Relaxed surfaces of CoRh3Ir2P3 (Imm2)

Miller indices refer to the conventional cell with roughly a = 3.9 Å, b = 3.9 Å, c = 16.2 Å. A slab's termination, or an adsorbate's site, needn't be the most stable one. Unless it was free, the lattice is the bulk crystal's, which may come from another functional.

A (100) slab (4 Co, 8 Ir, 12 P and 12 Rh atoms), relaxed in RPBE:
36
Lattice="3.9146 0 0 0 16.5863 0 0 0 20.2107" pbc="T T F"
Rh 1.957 2.672 7.089
Rh 1.957 5.579 7.137
P 0 1.275 7.182
P 0 7.024 7.223
P 0 12.44 7.235
Rh 1.957 13.9 7.247
Ir 1.957 8.35 7.308
Ir 1.957 11.101 7.27
Co 1.957 0.006 7.366
Ir 0 2.771 9.04
P 1.957 4.141 8.982
Rh 0 5.576 9.081
Co 0 8.282 9.165
P 1.957 9.669 9.182
Rh 0 11.022 9.216
Rh 0 13.782 9.197
P 1.957 15.227 9.171
Ir 0 16.559 9.168
P 0 1.376 11.029
Rh 1.957 2.729 10.995
Rh 1.957 5.489 11.013
P 0 6.934 11.04
Ir 1.957 8.266 11.043
Co 1.957 16.575 11.046
Rh 1.957 13.869 11.13
Ir 1.957 11.064 11.17
P 0 12.434 11.229
Co 0 8.299 12.845
Ir 0 0.057 12.902
Ir 0 2.808 12.941
P 1.957 4.146 12.976
Rh 0 5.607 12.964
P 1.957 9.568 13.029
P 1.957 15.317 12.988
Rh 0 10.965 13.122
Rh 0 13.872 13.074

A (100) slab with N added as an adsorbate (8 Co, 16 Ir, 1 N, 24 P and 24 Rh atoms), relaxed in RPBE with the first 36 atoms held:
73
Lattice="7.8292 0 0 0 16.5863 0 0 0 20.2107" pbc="T T F"
Rh 1.957 2.672 5.839
Rh 5.872 2.672 5.839
P 0 1.275 5.932
P 3.915 1.275 5.932
Rh 1.957 5.579 5.887
Rh 5.872 5.579 5.887
P 0 7.024 5.973
P 3.915 7.024 5.973
Ir 1.957 11.101 6.02
Ir 5.872 11.101 6.02
P 0 12.44 5.985
P 3.915 12.44 5.985
Rh 1.957 13.9 5.997
Rh 5.872 13.9 5.997
Co 1.957 0.006 6.116
Co 5.872 0.006 6.116
Ir 1.957 8.35 6.058
Ir 5.872 8.35 6.058
P 1.957 4.141 7.732
P 5.872 4.141 7.732
Ir 0 2.771 7.79
Ir 3.915 2.771 7.79
Rh 0 5.576 7.831
Rh 3.915 5.576 7.831
Co 0 8.282 7.915
Co 3.915 8.282 7.915
P 1.957 9.669 7.932
P 5.872 9.669 7.932
Rh 0 13.782 7.947
Rh 3.915 13.782 7.947
P 1.957 15.227 7.921
P 5.872 15.227 7.921
Ir 0 16.559 7.918
Ir 3.915 16.559 7.918
Rh 0 11.022 7.966
Rh 3.915 11.022 7.966
Rh 1.952 2.728 9.747
Rh 5.877 2.728 9.747
P 0 6.943 9.726
P 0 1.379 9.78
P 3.915 1.373 9.771
Rh 1.928 5.501 9.798
Rh 5.902 5.501 9.798
P 3.915 6.935 9.796
Ir 1.938 8.272 9.811
Ir 5.891 8.272 9.812
Co 1.958 16.579 9.791
Co 5.871 16.579 9.791
Ir 1.954 11.073 9.921
Ir 5.875 11.073 9.921
Rh 1.958 13.875 9.88
Rh 5.872 13.875 9.88
P 0 12.436 9.984
P 3.915 12.445 9.968
Ir 3.915 0.048 11.644
Ir 0 0.061 11.646
Co 3.915 8.322 11.579
Ir 3.915 2.775 11.704
Ir 0 2.852 11.713
P 1.996 4.106 11.727
P 5.833 4.106 11.727
Rh 3.915 5.594 11.713
Co 0.001 8.252 11.734
P 1.954 15.322 11.737
P 5.875 15.322 11.737
Rh 0.001 5.642 11.832
P 1.998 9.593 11.78
P 5.831 9.593 11.781
Rh 0 13.872 11.823
Rh 3.915 13.871 11.823
Rh 0 10.904 11.883
Rh 3.915 10.996 11.874
N 0 7.091 12.919

A (100) slab with N added as an adsorbate (8 Co, 16 Ir, 1 N, 24 P and 24 Rh atoms), relaxed in RPBE with the first 36 atoms held:
73
Lattice="7.8292 0 0 0 16.5863 0 0 0 20.2107" pbc="T T F"
Rh 1.957 2.672 5.839
Rh 5.872 2.672 5.839
P 0 1.275 5.932
P 3.915 1.275 5.932
Rh 1.957 5.579 5.887
Rh 5.872 5.579 5.887
P 0 7.024 5.973
P 3.915 7.024 5.973
Ir 1.957 11.101 6.02
Ir 5.872 11.101 6.02
P 0 12.44 5.985
P 3.915 12.44 5.985
Rh 1.957 13.9 5.997
Rh 5.872 13.9 5.997
Co 1.957 0.006 6.116
Co 5.872 0.006 6.116
Ir 1.957 8.35 6.058
Ir 5.872 8.35 6.058
P 1.957 4.141 7.732
P 5.872 4.141 7.732
Ir 0 2.771 7.79
Ir 3.915 2.771 7.79
Rh 0 5.576 7.831
Rh 3.915 5.576 7.831
Co 0 8.282 7.915
Co 3.915 8.282 7.915
P 1.957 9.669 7.932
P 5.872 9.669 7.932
Rh 0 13.782 7.947
Rh 3.915 13.782 7.947
P 1.957 15.227 7.921
P 5.872 15.227 7.921
Ir 0 16.559 7.918
Ir 3.915 16.559 7.918
Rh 0 11.022 7.966
Rh 3.915 11.022 7.966
Co 1.93 0.001 9.821
Co 5.899 0.001 9.821
P 0 1.354 9.75
P 3.915 1.392 9.762
Rh 1.916 2.729 9.784
Rh 5.913 2.729 9.784
Rh 1.955 5.499 9.762
Rh 5.874 5.499 9.762
P 0 6.937 9.795
P 3.915 6.947 9.781
Ir 1.956 8.272 9.792
Ir 5.873 8.272 9.792
Ir 1.957 11.068 9.92
Ir 5.873 11.068 9.92
Rh 1.954 13.869 9.876
Rh 5.875 13.869 9.876
P 0 12.441 9.986
P 3.915 12.434 9.974
Ir 3.915 0.093 11.65
Co 0 8.307 11.593
Co 3.915 8.314 11.592
Ir 3.915 2.798 11.692
P 2.002 4.195 11.729
P 5.827 4.195 11.729
Rh 0 5.576 11.731
Rh 3.915 5.63 11.719
P 1.993 15.307 11.729
P 5.836 15.307 11.729
Ir 0 0.088 11.78
Ir 0 2.837 11.82
P 1.955 9.575 11.779
P 5.874 9.575 11.779
Rh 0 13.94 11.826
Rh 3.915 13.88 11.822
Rh 0 10.98 11.87
Rh 3.915 10.973 11.871
N 0 1.452 13.038

A (100) slab with O added as an adsorbate (8 Co, 16 Ir, 1 O, 24 P and 24 Rh atoms), relaxed in RPBE with the first 36 atoms held:
73
Lattice="7.8292 0 0 0 16.5863 0 0 0 20.2107" pbc="T T F"
Rh 1.957 2.672 5.839
Rh 5.872 2.672 5.839
P 0 1.275 5.932
P 3.915 1.275 5.932
Rh 1.957 5.579 5.887
Rh 5.872 5.579 5.887
P 0 7.024 5.973
P 3.915 7.024 5.973
Ir 1.957 11.101 6.02
Ir 5.872 11.101 6.02
P 0 12.44 5.985
P 3.915 12.44 5.985
Rh 1.957 13.9 5.997
Rh 5.872 13.9 5.997
Co 1.957 0.006 6.116
Co 5.872 0.006 6.116
Ir 1.957 8.35 6.058
Ir 5.872 8.35 6.058
P 1.957 4.141 7.732
P 5.872 4.141 7.732
Ir 0 2.771 7.79
Ir 3.915 2.771 7.79
Rh 0 5.576 7.831
Rh 3.915 5.576 7.831
Co 0 8.282 7.915
Co 3.915 8.282 7.915
P 1.957 9.669 7.932
P 5.872 9.669 7.932
Rh 0 13.782 7.947
Rh 3.915 13.782 7.947
P 1.957 15.227 7.921
P 5.872 15.227 7.921
Ir 0 16.559 7.918
Ir 3.915 16.559 7.918
Rh 0 11.022 7.966
Rh 3.915 11.022 7.966
Rh 1.96 2.732 9.743
Rh 5.869 2.732 9.743
P 0 1.384 9.778
P 3.915 1.375 9.772
Rh 1.925 5.498 9.791
Rh 5.904 5.498 9.791
P 0 6.927 9.756
P 3.915 6.939 9.792
Ir 1.927 8.271 9.807
Ir 5.902 8.271 9.807
Co 1.957 16.583 9.793
Co 5.873 16.583 9.793
Ir 1.96 11.075 9.919
Ir 5.869 11.075 9.919
Rh 1.955 13.877 9.882
Rh 5.874 13.877 9.882
P 0 12.43 9.989
P 3.915 12.449 9.97
Ir 0 0.065 11.645
Ir 3.915 0.054 11.647
Co 3.915 8.326 11.564
Ir 3.915 2.784 11.704
Ir 0 2.859 11.683
P 1.987 4.123 11.736
P 5.842 4.123 11.736
Rh 3.915 5.6 11.705
Co 0 8.229 11.743
P 1.954 15.325 11.738
P 5.875 15.325 11.738
Rh 0 5.604 11.839
P 1.998 9.584 11.778
P 5.831 9.584 11.778
Rh 0 13.871 11.826
Rh 3.915 13.875 11.823
Rh 0 10.876 11.859
Rh 3.915 10.991 11.876
O 0 7.1 13.05

A (100) slab with O added as an adsorbate (8 Co, 16 Ir, 1 O, 24 P and 24 Rh atoms), relaxed in RPBE with the first 36 atoms held:
73
Lattice="7.8292 0 0 0 16.5863 0 0 0 20.2107" pbc="T T F"
Rh 1.957 2.672 5.839
Rh 5.872 2.672 5.839
P 0 1.275 5.932
P 3.915 1.275 5.932
Rh 1.957 5.579 5.887
Rh 5.872 5.579 5.887
P 0 7.024 5.973
P 3.915 7.024 5.973
Ir 1.957 11.101 6.02
Ir 5.872 11.101 6.02
P 0 12.44 5.985
P 3.915 12.44 5.985
Rh 1.957 13.9 5.997
Rh 5.872 13.9 5.997
Co 1.957 0.006 6.116
Co 5.872 0.006 6.116
Ir 1.957 8.35 6.058
Ir 5.872 8.35 6.058
P 1.957 4.141 7.732
P 5.872 4.141 7.732
Ir 0 2.771 7.79
Ir 3.915 2.771 7.79
Rh 0 5.576 7.831
Rh 3.915 5.576 7.831
Co 0 8.282 7.915
Co 3.915 8.282 7.915
P 1.957 9.669 7.932
P 5.872 9.669 7.932
Rh 0 13.782 7.947
Rh 3.915 13.782 7.947
P 1.957 15.227 7.921
P 5.872 15.227 7.921
Ir 0 16.559 7.918
Ir 3.915 16.559 7.918
Rh 0 11.022 7.966
Rh 3.915 11.022 7.966
Rh 1.96 2.728 9.739
Rh 5.87 2.722 9.747
P 0 1.378 9.776
P 3.915 1.372 9.782
Rh 1.956 5.495 9.771
Rh 5.879 5.478 9.761
P 0.006 6.925 9.803
P 3.917 6.931 9.77
Ir 5.893 8.246 9.759
Ir 1.953 8.273 9.843
Co 1.958 16.575 9.788
Co 5.872 16.581 9.797
Ir 5.854 11.08 9.867
Rh 1.947 13.864 9.89
Rh 5.873 13.879 9.878
Ir 1.94 11.053 10.011
P 3.894 12.435 9.955
P 7.815 12.45 9.978
Co 4.046 8.238 11.625
Co 7.747 8.334 11.613
Ir 3.907 0.044 11.655
Ir 0.009 0.065 11.651
Ir 0.005 2.811 11.686
Ir 3.911 2.807 11.692
P 1.959 4.142 11.72
P 5.874 4.137 11.727
Rh 3.931 5.611 11.706
Rh 7.819 5.602 11.727
P 5.856 9.57 11.714
P 1.954 15.322 11.733
P 5.876 15.333 11.74
P 2.314 9.533 11.782
Rh 7.68 11.044 11.832
Rh 3.928 13.852 11.815
Rh 7.814 13.888 11.845
Rh 4.026 11.018 11.931
O 1.157 9.261 12.861

A (100) slab with O added as an adsorbate (8 Co, 16 Ir, 1 O, 24 P and 24 Rh atoms), relaxed in RPBE with the first 36 atoms held:
73
Lattice="7.8292 0 0 0 16.5863 0 0 0 20.2107" pbc="T T F"
Rh 1.957 2.672 5.839
Rh 5.872 2.672 5.839
P 0 1.275 5.932
P 3.915 1.275 5.932
Rh 1.957 5.579 5.887
Rh 5.872 5.579 5.887
P 0 7.024 5.973
P 3.915 7.024 5.973
Ir 1.957 11.101 6.02
Ir 5.872 11.101 6.02
P 0 12.44 5.985
P 3.915 12.44 5.985
Rh 1.957 13.9 5.997
Rh 5.872 13.9 5.997
Co 1.957 0.006 6.116
Co 5.872 0.006 6.116
Ir 1.957 8.35 6.058
Ir 5.872 8.35 6.058
P 1.957 4.141 7.732
P 5.872 4.141 7.732
Ir 0 2.771 7.79
Ir 3.915 2.771 7.79
Rh 0 5.576 7.831
Rh 3.915 5.576 7.831
Co 0 8.282 7.915
Co 3.915 8.282 7.915
P 1.957 9.669 7.932
P 5.872 9.669 7.932
Rh 0 13.782 7.947
Rh 3.915 13.782 7.947
P 1.957 15.227 7.921
P 5.872 15.227 7.921
Ir 0 16.559 7.918
Ir 3.915 16.559 7.918
Rh 0 11.022 7.966
Rh 3.915 11.022 7.966
Rh 1.957 2.709 9.75
Rh 5.872 2.726 9.718
Rh 1.957 5.497 9.746
P 3.932 1.385 9.771
P 7.812 1.385 9.771
Rh 5.872 5.454 9.823
P 3.918 6.939 9.793
P 7.825 6.939 9.793
Ir 1.957 8.268 9.792
Ir 5.872 8.261 9.796
Co 1.957 16.579 9.79
Co 5.872 16.578 9.793
Ir 1.957 11.07 9.922
Ir 5.872 11.07 9.916
Rh 1.957 13.875 9.882
Rh 5.872 13.874 9.88
P 0.001 12.443 9.98
P 3.914 12.443 9.98
Co 0.012 8.331 11.6
Co 3.902 8.331 11.6
Ir 0.001 0.087 11.658
Ir 3.914 0.087 11.658
Ir 3.963 2.846 11.679
Ir 7.781 2.846 11.679
P 1.957 4.133 11.675
Rh 0.103 5.659 11.717
Rh 3.811 5.659 11.717
P 1.957 15.345 11.734
P 5.872 15.337 11.732
P 1.957 9.586 11.78
P 5.872 9.58 11.773
Rh 3.916 13.9 11.821
Rh 7.828 13.9 11.821
P 5.872 4.2 11.893
Rh 3.92 10.991 11.871
Rh 7.824 10.991 11.871
O 5.872 5.327 13.023
